Relaxed surfaces of NaYI4 (P2/c)

Miller indices refer to the conventional cell with roughly a = 7.2 Å, b = 8.9 Å, c = 7.8 Å, beta = 90.5°. A slab's termination, or an adsorbate's site, needn't be the most stable one. Unless it was free, the lattice is the bulk crystal's, which may come from another functional.

A (100) slab (16 I, 4 Na and 4 Y atoms), relaxed in r2SCAN:
24
Lattice="7.6421 0 0 0 9.0806 0 0 0 26.1633" pbc="T T F"
I 4.43 1.018 7.721
I 0.713 3.26 7.65
I 4.534 5.821 7.65
I 0.609 8.063 7.721
Y 1.911 1.228 9.451
Na 5.732 3.494 9.451
Na 1.911 5.586 9.451
Y 5.732 7.852 9.451
I 7.033 1.018 11.18
I 3.212 8.063 11.18
I 3.108 3.26 11.252
I 6.929 5.821 11.252
I 0.538 3.26 14.912
I 4.359 5.821 14.912
I 4.255 1.018 14.983
I 0.434 8.063 14.983
Y 1.735 1.228 16.713
Na 5.556 3.494 16.713
Na 1.735 5.586 16.713
Y 5.556 7.852 16.713
I 6.858 1.018 18.442
I 3.037 8.063 18.442
I 2.933 3.26 18.513
I 6.754 5.821 18.513

A (110) slab (16 I, 4 Na and 4 Y atoms), relaxed in r2SCAN:
24
Lattice="7.6421 0 0 0.1751 11.6272 0 0 0 27.856" pbc="T T F"
I 4.611 10.1 7.679
I 0.566 0.331 9.096
Na 2.074 9.067 9.07
Y 5.894 10.599 10.282
I 4.412 1.838 10.367
I 7.18 7.955 10.389
I 0.724 3.684 11.728
Y 1.898 0.964 11.867
I 3.397 9.752 11.861
I 7.197 11.336 13.053
Na 5.729 2.709 13.253
I 4.548 5.659 13.318
I 3.094 1.433 14.538
Na 1.913 4.383 14.603
I 0.62 7.383 14.803
Y 5.745 6.128 15.989
I 4.42 8.967 15.995
I 6.919 3.408 16.128
I 3.23 5.253 17.489
I 0.638 10.764 17.467
Y 1.923 8.12 17.574
I 7.076 6.761 18.76
Na 5.743 9.652 18.786
I 3.206 8.619 20.177
